Relaxed structures from a DFT study of AlMe2Cl adsorbed on fluorinated α-Al2O3(0001), with 5.1 terminal F and 5.1 bridging F per nm²

They can include metastable forms and reference structures, such as a clean host or a free molecule. Learned potentials proposed many of the starting structures, and made any amorphous part.

A slab (Al57C2ClF28H6O70), relaxed in r2SCAN+rVV10 with the first 42 atoms held:
164
Lattice="12.5758 0 0 -6.2879 10.891 0 0 0 32" pbc="T T F"
F 8.126 1.446 5.001
F 3.639 3.002 5.001
F -0.848 4.56 5
F 7.23 6.113 5.001
F 2.74 7.672 5
F -1.755 9.225 5
F 6.331 10.783 5
Al 0.031 0.167 6.603
Al 8.114 1.724 6.604
Al 3.624 3.28 6.603
Al -0.867 4.836 6.604
Al 7.217 6.391 6.604
Al 2.726 7.947 6.604
Al -1.766 9.503 6.603
F 8.436 0.029 7.319
F 3.944 1.585 7.319
F -0.547 3.14 7.318
F 7.538 4.697 7.318
F 3.046 6.253 7.318
F -1.444 7.808 7.318
F 6.639 9.364 7.318
O 11.106 0.622 7.385
O 1.325 1.072 7.357
O 6.614 2.178 7.385
O 9.409 2.628 7.357
O 2.123 3.734 7.385
O 4.918 4.184 7.357
O -2.368 5.29 7.385
O 0.427 5.74 7.357
O 5.716 6.846 7.385
O -4.065 7.295 7.357
O 1.225 8.402 7.385
O 4.02 8.852 7.357
O -3.267 9.957 7.385
O -0.472 10.407 7.357
Al 5.508 1.033 8.221
Al 1.017 2.589 8.221
Al 9.102 4.145 8.221
Al 4.61 5.701 8.221
Al 0.118 7.257 8.221
Al -4.372 8.813 8.221
Al 3.712 10.369 8.221
Al 2.663 0.47 8.541
Al 10.746 2.025 8.543
Al 6.256 3.581 8.542
Al 1.765 5.138 8.542
Al -2.726 6.694 8.542
Al 5.356 8.249 8.544
Al 0.866 9.805 8.543
O 4.287 0.113 9.463
O 6.814 0.528 9.485
O 9.61 0.9 9.47
O -0.202 1.665 9.469
O 2.321 2.082 9.489
O 5.119 2.457 9.468
O 7.883 3.221 9.469
O 10.406 3.638 9.488
O 0.629 4.011 9.466
O 3.392 4.777 9.469
O 5.916 5.194 9.489
O 8.713 5.567 9.468
O -1.1 6.332 9.466
O 1.425 6.747 9.486
O 4.22 7.123 9.47
O 6.983 7.889 9.469
O -3.069 8.307 9.485
O -0.27 8.679 9.464
O 2.494 9.446 9.467
O 5.017 9.861 9.488
O -4.763 10.236 9.467
Al 0.014 0.008 10.294
Al 8.098 1.563 10.298
Al 3.608 3.122 10.295
Al -0.881 4.678 10.292
Al 7.202 6.234 10.294
Al 2.706 7.79 10.299
Al -1.78 9.347 10.294
Al 5.377 1.031 10.817
Al 0.886 2.586 10.819
Al 8.97 4.141 10.819
Al 4.477 5.699 10.821
Al -0.013 7.256 10.824
Al -4.501 8.81 10.821
Al 3.572 10.364 10.826
O 11.152 0.514 11.632
O 6.661 2.072 11.63
O -0.629 3.252 11.645
O 2.174 3.625 11.627
O -2.322 5.185 11.631
O 5.764 6.737 11.631
O -1.533 7.919 11.63
O 1.283 8.289 11.619
O -3.219 9.849 11.631
O -0.698 10.275 11.634
O 8.349 0.134 11.66
O 1.103 0.93 11.653
O 3.866 1.696 11.652
O 9.187 2.485 11.652
O 4.697 4.042 11.653
O 7.461 4.807 11.653
O 0.204 5.599 11.652
O 2.968 6.36 11.659
O 8.289 7.153 11.651
O 3.8 8.708 11.652
O 6.562 9.475 11.654
Al 2.735 0.564 12.577
Al 10.814 2.127 12.575
Al 6.324 3.68 12.577
Al 1.83 5.237 12.582
Al -2.651 6.804 12.575
Al 5.423 8.35 12.578
Al 0.908 9.885 12.605
Al 12.461 0.007 12.889
Al 7.965 1.553 12.889
Al 3.478 3.114 12.888
Al -1.017 4.682 12.883
Al 7.074 6.23 12.888
Al 2.568 7.788 12.893
Al -1.891 9.335 12.891
O 6.859 0.426 13.744
O 2.371 1.973 13.737
O 10.46 3.535 13.734
O 5.966 5.088 13.737
O -3.017 8.202 13.73
F -0.319 8.811 13.698
O 5.069 9.757 13.738
F 9.535 1.015 13.813
O -0.423 1.522 13.765
F 5.041 2.566 13.813
O 7.663 3.074 13.762
F 0.564 4.107 13.761
O 3.171 4.627 13.767
F 8.633 5.679 13.814
O -1.323 6.202 13.763
O 1.479 6.647 13.754
F 4.146 7.236 13.807
O 6.764 7.744 13.764
O 2.28 9.303 13.765
F -4.841 10.347 13.816
O -2.221 10.853 13.762
Al 5.356 0.867 14.518
Al 0.87 2.435 14.506
Al 8.955 3.985 14.504
Al 4.462 5.543 14.503
Al -4.516 8.653 14.507
Al 3.566 10.211 14.511
Al 0.007 6.903 14.681
F 0.167 5.567 15.88
F 5.331 1.119 16.129
F 0.848 2.712 16.117
F 8.957 4.243 16.116
F 4.433 5.811 16.114
F -4.512 8.885 16.122
F 3.548 10.456 16.124
Cl -0.127 8.231 16.44
Al 0.093 6.102 17.623
H -2.464 6.021 17.7
H 2.632 6.438 17.717
C -1.645 5.713 18.353
C 1.856 6.079 18.396
H -1.769 4.64 18.526
H 2.136 5.062 18.688
H -1.788 6.211 19.316
H 1.9 6.693 19.299

A slab (Al57C2ClF28H6O70), relaxed in r2SCAN+rVV10 with the first 42 atoms held:
164
Lattice="12.5758 0 0 -6.2879 10.891 0 0 0 32" pbc="T T F"
F 8.126 1.446 5.001
F 3.639 3.002 5.001
F -0.848 4.56 5
F 7.23 6.113 5.001
F 2.74 7.672 5
F -1.755 9.225 5
F 6.331 10.783 5
Al 0.031 0.167 6.603
Al 8.114 1.724 6.604
Al 3.624 3.28 6.603
Al -0.867 4.836 6.604
Al 7.217 6.391 6.604
Al 2.726 7.947 6.604
Al -1.766 9.503 6.603
F 8.436 0.029 7.319
F 3.944 1.585 7.319
F -0.547 3.14 7.318
F 7.538 4.697 7.318
F 3.046 6.253 7.318
F -1.444 7.808 7.318
F 6.639 9.364 7.318
O 11.106 0.622 7.385
O 1.325 1.072 7.357
O 6.614 2.178 7.385
O 9.409 2.628 7.357
O 2.123 3.734 7.385
O 4.918 4.184 7.357
O -2.368 5.29 7.385
O 0.427 5.74 7.357
O 5.716 6.846 7.385
O -4.065 7.295 7.357
O 1.225 8.402 7.385
O 4.02 8.852 7.357
O -3.267 9.957 7.385
O -0.472 10.407 7.357
Al 5.508 1.033 8.221
Al 1.017 2.589 8.221
Al 9.102 4.145 8.221
Al 4.61 5.701 8.221
Al 0.118 7.257 8.221
Al -4.372 8.813 8.221
Al 3.712 10.369 8.221
Al 2.661 0.47 8.544
Al 10.747 2.026 8.542
Al 6.256 3.581 8.541
Al 1.763 5.137 8.543
Al -2.727 6.693 8.542
Al 5.358 8.25 8.541
Al 0.867 9.806 8.542
O 4.288 0.11 9.469
O 6.811 0.528 9.485
O 9.611 0.9 9.464
O -0.201 1.667 9.467
O 2.322 2.081 9.488
O 5.118 2.457 9.467
O 7.88 3.225 9.463
O 10.408 3.64 9.485
O 0.627 4.012 9.47
O 3.39 4.777 9.468
O 5.914 5.193 9.488
O 8.712 5.569 9.468
O -1.1 6.333 9.469
O 1.423 6.75 9.488
O 4.222 7.123 9.467
O 6.985 7.889 9.469
O -3.067 8.305 9.489
O -0.27 8.679 9.467
O 2.493 9.444 9.466
O 5.018 9.858 9.487
O -4.763 10.234 9.469
Al 0.011 0.011 10.299
Al 8.101 1.568 10.294
Al 3.607 3.12 10.294
Al -0.885 4.675 10.298
Al 7.201 6.234 10.295
Al 2.712 7.79 10.291
Al -1.781 9.346 10.294
Al 5.38 1.032 10.82
Al 0.877 2.585 10.826
Al 8.97 4.142 10.817
Al 4.479 5.698 10.819
Al -0.012 7.253 10.819
Al -4.506 8.81 10.821
Al 3.58 10.368 10.824
O 8.348 0.14 11.629
O 11.164 0.51 11.619
O 6.662 2.071 11.631
O 9.183 2.496 11.633
O 2.169 3.626 11.632
O -2.321 5.183 11.63
O 2.964 6.364 11.645
O 5.767 6.737 11.627
O 1.271 8.297 11.63
O -3.219 9.849 11.631
O 1.105 0.929 11.652
O 3.867 1.696 11.653
O -0.634 3.245 11.66
O 4.695 4.042 11.653
O 7.459 4.808 11.652
O 0.205 5.596 11.652
O 8.291 7.154 11.653
O -1.522 7.919 11.653
O 3.798 8.711 11.652
O 6.561 9.472 11.659
O -0.694 10.265 11.651
Al 2.728 0.571 12.578
Al 10.789 2.106 12.604
Al 6.327 3.677 12.577
Al 1.831 5.24 12.575
Al -2.658 6.792 12.577
Al 5.423 8.349 12.583
Al 0.942 9.917 12.574
Al 12.449 0.008 12.893
Al 7.99 1.557 12.89
Al 3.478 3.119 12.889
Al -1.018 4.665 12.889
Al 7.072 6.226 12.888
Al 2.576 7.794 12.883
Al -1.909 9.343 12.888
O 6.863 0.424 13.73
F 9.562 1.032 13.697
O 2.374 1.978 13.738
O 10.452 3.537 13.744
O 5.964 5.085 13.737
O 1.477 6.647 13.733
O -3.017 8.199 13.736
O -0.415 1.524 13.765
F 5.04 2.568 13.815
O 7.66 3.074 13.761
F 0.552 4.127 13.813
O 3.17 4.634 13.764
F 8.634 5.677 13.813
O -1.319 6.186 13.762
F 4.157 7.22 13.762
O 6.764 7.739 13.767
F -0.35 8.791 13.814
O 2.27 9.316 13.762
O 5.072 9.758 13.754
F -4.836 10.348 13.807
O -2.219 10.856 13.764
Al 5.365 0.874 14.506
Al 0.871 2.432 14.511
Al 8.949 3.979 14.517
Al 4.463 5.547 14.506
Al -0.028 7.098 14.504
Al -4.52 8.655 14.503
Al 3.599 10.017 14.68
F 3.752 8.681 15.882
F 5.369 1.106 16.121
F 0.853 2.676 16.124
F 8.924 4.231 16.129
F 4.44 5.826 16.116
F -0.026 7.354 16.116
F -4.548 8.923 16.113
Cl 9.764 0.458 16.438
Al 3.678 9.222 17.623
H 1.119 9.154 17.69
H 6.222 9.515 17.718
C 1.934 8.857 18.354
C 5.438 9.178 18.399
H 1.803 7.789 18.551
H 5.699 8.16 18.703
H 1.79 9.378 19.304
H 5.493 9.8 19.297

A slab (Al57C2ClF28H6O70), relaxed in r2SCAN+rVV10 with the first 42 atoms held:
164
Lattice="12.5758 0 0 -6.2879 10.891 0 0 0 32" pbc="T T F"
F 8.126 1.446 5.001
F 3.639 3.002 5.001
F -0.848 4.56 5
F 7.23 6.113 5.001
F 2.74 7.672 5
F -1.755 9.225 5
F 6.331 10.783 5
Al 0.031 0.167 6.603
Al 8.114 1.724 6.604
Al 3.624 3.28 6.603
Al -0.867 4.836 6.604
Al 7.217 6.391 6.604
Al 2.726 7.947 6.604
Al -1.766 9.503 6.603
F 8.436 0.029 7.319
F 3.944 1.585 7.319
F -0.547 3.14 7.318
F 7.538 4.697 7.318
F 3.046 6.253 7.318
F -1.444 7.808 7.318
F 6.639 9.364 7.318
O 11.106 0.622 7.385
O 1.325 1.072 7.357
O 6.614 2.178 7.385
O 9.409 2.628 7.357
O 2.123 3.734 7.385
O 4.918 4.184 7.357
O -2.368 5.29 7.385
O 0.427 5.74 7.357
O 5.716 6.846 7.385
O -4.065 7.295 7.357
O 1.225 8.402 7.385
O 4.02 8.852 7.357
O -3.267 9.957 7.385
O -0.472 10.407 7.357
Al 5.508 1.033 8.221
Al 1.017 2.589 8.221
Al 9.102 4.145 8.221
Al 4.61 5.701 8.221
Al 0.118 7.257 8.221
Al -4.372 8.813 8.221
Al 3.712 10.369 8.221
Al 2.663 0.47 8.542
Al 10.747 2.026 8.542
Al 6.257 3.582 8.543
Al 1.763 5.137 8.544
Al -2.727 6.693 8.542
Al 5.358 8.249 8.541
Al 0.866 9.804 8.543
O 4.29 0.11 9.47
O 6.813 0.526 9.49
O 9.611 0.9 9.468
O -0.201 1.666 9.47
O 2.322 2.082 9.489
O 5.12 2.456 9.469
O 7.884 3.218 9.468
O 10.408 3.633 9.487
O 0.626 4.011 9.47
O 3.39 4.777 9.469
O 5.914 5.194 9.484
O 8.713 5.566 9.462
O -1.099 6.335 9.466
O 1.424 6.748 9.487
O 4.22 7.123 9.466
O 6.981 7.893 9.46
O -3.066 8.308 9.484
O -0.271 8.68 9.469
O 2.492 9.445 9.468
O 5.016 9.862 9.489
O -4.761 10.238 9.467
Al 0.015 0.01 10.295
Al 8.101 1.565 10.295
Al 3.609 3.122 10.296
Al -0.888 4.679 10.298
Al 7.203 6.236 10.291
Al 2.709 7.788 10.292
Al -1.782 9.343 10.297
Al 5.378 1.03 10.821
Al 0.883 2.587 10.822
Al 8.97 4.143 10.825
Al 4.481 5.697 10.82
Al -0.021 7.252 10.824
Al -4.504 8.812 10.815
Al 3.581 10.365 10.82
O 8.356 0.139 11.649
O 11.154 0.516 11.63
O 6.663 2.071 11.636
O 2.171 3.625 11.633
O 7.45 4.803 11.63
O -2.307 5.178 11.612
O 5.765 6.736 11.628
O 8.284 7.165 11.625
O 1.27 8.291 11.628
O 3.798 8.707 11.648
O 6.562 9.477 11.649
O -3.219 9.853 11.63
O 1.104 0.931 11.655
O 3.867 1.695 11.655
O 9.188 2.486 11.66
O -0.627 3.249 11.662
O 4.696 4.04 11.652
O 0.207 5.596 11.652
O 2.968 6.361 11.652
O -1.531 7.914 11.658
O -0.694 10.264 11.652
Al 2.731 0.57 12.58
Al 10.812 2.128 12.588
Al 6.333 3.689 12.578
Al 1.829 5.237 12.579
Al -2.686 6.776 12.598
Al 5.431 8.343 12.57
Al 0.933 9.904 12.574
Al 12.46 0.005 12.888
Al 7.968 1.563 12.892
Al 3.479 3.119 12.89
Al -1.026 4.678 12.892
Al 7.094 6.223 12.885
Al 2.58 7.782 12.884
Al -1.915 9.335 12.889
O 6.864 0.418 13.736
O 2.369 1.977 13.74
O 5.972 5.089 13.731
F 8.679 5.709 13.666
O 1.476 6.644 13.737
O -3.022 8.207 13.74
O 5.069 9.749 13.727
F 9.54 0.986 13.796
O -0.427 1.518 13.769
F 5.041 2.568 13.812
O 7.663 3.079 13.778
O 10.448 3.547 13.755
F 0.551 4.125 13.809
O 3.173 4.633 13.766
O -1.315 6.191 13.766
F 4.143 7.235 13.81
O 6.763 7.74 13.756
F -0.347 8.792 13.815
O 2.268 9.295 13.757
F -4.842 10.344 13.819
O -2.217 10.855 13.765
Al 5.363 0.875 14.509
Al 0.865 2.433 14.511
Al 4.472 5.543 14.505
Al -0.026 7.099 14.51
Al -4.525 8.643 14.513
Al 3.569 10.184 14.51
Al 8.975 3.815 14.685
F 8.557 5.007 15.921
F 5.366 1.154 16.118
F 0.831 2.701 16.12
F 4.482 5.789 16.118
F -0.058 7.327 16.126
F -4.543 8.861 16.131
F 3.577 10.327 16.133
Cl 9.323 2.44 16.451
H 6.202 3.359 17.432
Al 8.56 4.309 17.653
H -1.633 5.185 17.942
C 6.721 4.007 18.143
H 6.16 4.944 18.197
C -2.522 5.11 18.573
H -2.763 6.121 18.913
H 6.639 3.528 19.122
H -2.237 4.537 19.46

A slab (Al57C2ClF28H6O70), relaxed in r2SCAN+rVV10 with the first 42 atoms held:
164
Lattice="12.5758 0 0 -6.2879 10.891 0 0 0 32" pbc="T T F"
F 8.126 1.446 5.001
F 3.639 3.002 5.001
F -0.848 4.56 5
F 7.23 6.113 5.001
F 2.74 7.672 5
F -1.755 9.225 5
F 6.331 10.783 5
Al 0.031 0.167 6.603
Al 8.114 1.724 6.604
Al 3.624 3.28 6.603
Al -0.867 4.836 6.604
Al 7.217 6.391 6.604
Al 2.726 7.947 6.604
Al -1.766 9.503 6.603
F 8.436 0.029 7.319
F 3.944 1.585 7.319
F -0.547 3.14 7.318
F 7.538 4.697 7.318
F 3.046 6.253 7.318
F -1.444 7.808 7.318
F 6.639 9.364 7.318
O 11.106 0.622 7.385
O 1.325 1.072 7.357
O 6.614 2.178 7.385
O 9.409 2.628 7.357
O 2.123 3.734 7.385
O 4.918 4.184 7.357
O -2.368 5.29 7.385
O 0.427 5.74 7.357
O 5.716 6.846 7.385
O -4.065 7.295 7.357
O 1.225 8.402 7.385
O 4.02 8.852 7.357
O -3.267 9.957 7.385
O -0.472 10.407 7.357
Al 5.508 1.033 8.221
Al 1.017 2.589 8.221
Al 9.102 4.145 8.221
Al 4.61 5.701 8.221
Al 0.118 7.257 8.221
Al -4.372 8.813 8.221
Al 3.712 10.369 8.221
Al 2.663 0.47 8.542
Al 10.748 2.027 8.542
Al 6.257 3.582 8.542
Al 1.762 5.137 8.545
Al -2.727 6.693 8.543
Al 5.357 8.249 8.541
Al 0.866 9.804 8.543
O 4.29 0.109 9.469
O 6.813 0.526 9.487
O 9.612 0.899 9.466
O -0.201 1.666 9.47
O 2.322 2.082 9.489
O 5.12 2.456 9.466
O 7.883 3.22 9.465
O 10.408 3.635 9.488
O 0.625 4.011 9.472
O 3.39 4.777 9.469
O 5.913 5.195 9.484
O 8.714 5.567 9.463
O -1.1 6.334 9.469
O 1.423 6.748 9.489
O 4.219 7.124 9.467
O 6.981 7.893 9.461
O -3.066 8.308 9.484
O -0.271 8.679 9.469
O 2.493 9.444 9.468
O 5.016 9.861 9.489
O -4.762 10.237 9.468
Al 0.014 0.011 10.296
Al 8.102 1.566 10.291
Al 3.609 3.122 10.293
Al -0.889 4.678 10.305
Al 7.203 6.236 10.29
Al 2.708 7.788 10.293
Al -1.782 9.342 10.297
Al 5.379 1.03 10.817
Al 0.881 2.588 10.824
Al 8.97 4.143 10.826
Al 4.481 5.698 10.82
Al -0.022 7.25 10.826
Al -4.504 8.812 10.815
Al 3.582 10.366 10.819
O 8.353 0.138 11.642
O 11.158 0.514 11.629
O 3.87 1.696 11.65
O 6.662 2.072 11.629
O 2.17 3.626 11.631
O 7.451 4.807 11.629
O -2.311 5.176 11.621
O 5.763 6.738 11.628
O 8.284 7.166 11.627
O 1.27 8.291 11.63
O -3.219 9.853 11.63
O 1.105 0.93 11.654
O 9.187 2.486 11.653
O -0.628 3.247 11.666
O 4.697 4.042 11.652
O 0.205 5.596 11.657
O 2.968 6.361 11.655
O -1.533 7.912 11.66
O 3.797 8.708 11.652
O 6.563 9.477 11.652
O -0.694 10.263 11.65
Al 2.735 0.572 12.573
Al 10.81 2.125 12.592
Al 6.337 3.69 12.576
Al 1.826 5.237 12.579
Al -2.689 6.774 12.603
Al 5.43 8.345 12.572
Al 0.934 9.905 12.572
Al 12.461 0.004 12.89
Al 7.967 1.567 12.881
Al 3.481 3.12 12.886
Al -1.034 4.671 12.905
Al 7.094 6.225 12.883
Al 2.579 7.783 12.887
Al -1.914 9.335 12.888
O 6.868 0.419 13.731
O 2.375 1.974 13.728
O 5.97 5.091 13.728
F 8.664 5.724 13.69
O 1.476 6.644 13.741
O -3.021 8.209 13.742
O 5.068 9.749 13.735
F 9.551 0.984 13.753
O -0.42 1.515 13.773
F 5.04 2.569 13.81
O 7.658 3.08 13.767
O 10.448 3.534 13.766
F 0.549 4.121 13.817
O 3.17 4.632 13.766
O -1.317 6.19 13.772
F 4.139 7.233 13.819
O 6.759 7.74 13.758
F -0.345 8.794 13.811
O 2.271 9.298 13.762
F -4.843 10.343 13.826
O -2.214 10.856 13.764
Al 5.367 0.878 14.501
Al 0.877 2.427 14.511
Al 4.469 5.541 14.499
Al -0.027 7.101 14.509
Al -4.527 8.647 14.509
Al 3.566 10.206 14.505
Al 8.976 3.769 14.722
F 9.178 2.353 15.856
H 7.674 5.441 15.993
F 5.392 1.161 16.111
F 0.921 2.663 16.122
H -3.168 5.833 16.069
F 4.529 5.762 16.117
F -0.073 7.35 16.122
F -4.539 8.826 16.131
F 3.546 10.452 16.119
C 8.663 5.054 16.265
Al 9.097 3.156 17.438
H 8.598 5.105 17.366
H 6.659 2.63 17.895
Cl -1.525 3.515 18.075
C 7.583 2.618 18.478
H 7.716 1.596 18.841
H 7.438 3.255 19.353

The free adsorbate (AlC2ClH6), relaxed in r2SCAN+rVV10:
10
AlC2ClH6
Al -0.036 0.514 -0.26
C 1.744 -0.101 0.192
H 1.746 -1.055 0.722
H 2.265 0.632 0.814
H 2.352 -0.219 -0.709
C -1.708 -0.411 0.062
H -1.57 -1.415 0.468
H -2.294 -0.495 -0.857
H -2.328 0.15 0.767
Cl -0.171 2.401 -1.198
